Relaxed surfaces of LaTbNi2Si4 (Amm2)

Miller indices refer to the conventional cell with roughly a = 4.0 Å, b = 4.1 Å, c = 16.5 Å. A slab's termination, or an adsorbate's site, needn't be the most stable one. Unless it was free, the lattice is the bulk crystal's, which may come from another functional.

A (011) slab (2 La, 4 Ni, 8 Si and 2 Tb atoms), relaxed in PBEsol with the first 8 atoms held:
16
Lattice="4.0139 0 0 0 8.4117 0 0 0 22.7036" pbc="T T F"
La 0 6.565 6.621
Si 2.007 4.356 7.155
Ni 0 3.35 7.502
Si 0 1.133 7.798
Si 2.007 8.273 8.269
Ni 2.007 6.034 8.844
Si 0 4.909 9.126
Tb 2.007 2.693 9.679
La 0 7.75 10.568
Si 2.007 5.435 11.053
Ni 0 4.3 11.346
Si 0 2.126 11.925
Si 2.007 0.881 12.506
Ni 2.007 6.979 12.766
Si 0 5.924 13.11
Tb 2.007 3.821 13.379

A (011) slab (2 La, 4 Ni, 8 Si and 2 Tb atoms), relaxed in PBEsol with the first 8 atoms held:
16
Lattice="4.0139 0 0 0 8.4117 0 0 0 22.7036" pbc="T T F"
Tb 2.007 3.805 6.8
Si 0 5.932 7.07
Ni 2.007 6.982 7.426
Si 2.007 0.874 7.723
Si 0 2.128 8.285
Ni 0 4.324 8.831
Si 2.007 5.411 9.103
La 0 7.718 9.679
Tb 2.007 2.63 10.516
Si 0 4.899 11.056
Ni 2.007 6.054 11.351
Si 2.007 8.272 11.937
Si 0 1.125 12.408
Ni 0 3.343 12.681
Si 2.007 4.348 13.015
La 0 6.55 13.571

A (011) slab with N added as an adsorbate (4 La, 1 N, 8 Ni, 16 Si and 4 Tb atoms), relaxed in PBEsol with the first 16 atoms held:
33
Lattice="8.0278 0 0 0 8.4117 0 0 0 22.7036" pbc="T T F"
La 0 6.565 6.621
La 4.014 6.565 6.621
Si 2.007 4.356 7.155
Si 6.021 4.356 7.155
Ni 0 3.35 7.502
Ni 4.014 3.35 7.502
Si 0 1.133 7.798
Si 4.014 1.133 7.798
Si 2.007 8.273 8.269
Si 6.021 8.273 8.269
Ni 2.007 6.034 8.844
Ni 6.021 6.034 8.844
Si 0 4.909 9.126
Si 4.014 4.909 9.126
Tb 2.007 2.693 9.679
Tb 6.021 2.693 9.679
La 4.014 7.762 10.541
La 0 7.732 10.613
Si 2.037 5.414 11.072
Si 5.99 5.414 11.072
Ni 4.014 4.269 11.329
Ni 0 4.352 11.325
Si 0 2.138 11.864
Si 4.014 2.136 11.976
Si 2.012 0.886 12.493
Si 6.016 0.886 12.493
Ni 2.022 6.992 12.754
Ni 6.006 6.992 12.754
Si 4.014 5.894 13.008
Si 0 6.089 13.293
Tb 1.876 3.858 13.529
Tb 6.152 3.858 13.529
N 0 4.688 14.31

A (011) slab with N added as an adsorbate (4 La, 1 N, 8 Ni, 16 Si and 4 Tb atoms), relaxed in PBEsol with the first 16 atoms held:
33
Lattice="8.0278 0 0 0 8.4117 0 0 0 22.7036" pbc="T T F"
Tb 2.007 3.805 6.8
Tb 6.021 3.805 6.8
Si 0 5.932 7.07
Si 4.014 5.932 7.07
Ni 2.007 6.982 7.426
Ni 6.021 6.982 7.426
Si 2.007 0.874 7.723
Si 6.021 0.874 7.723
Si 0 2.128 8.285
Si 4.014 2.128 8.285
Ni 0 4.324 8.831
Ni 4.014 4.324 8.831
Si 2.007 5.411 9.103
Si 6.021 5.411 9.103
La 0 7.718 9.679
La 4.014 7.718 9.679
Tb 2.007 2.612 10.483
Tb 6.021 2.657 10.565
Si 0.042 4.92 11.061
Si 3.972 4.92 11.061
Ni 6.021 5.981 11.334
Ni 2.007 6.098 11.328
Si 6.021 8.235 11.94
Si 2.007 8.286 11.967
Si 4.018 1.129 12.41
Si 8.023 1.129 12.41
Ni 4.019 3.345 12.665
Ni 8.022 3.345 12.665
Si 2.007 4.369 12.903
Si 6.021 4.218 13.228
La 4.078 6.503 13.722
La 7.964 6.503 13.722
N 6.021 5.541 14.365
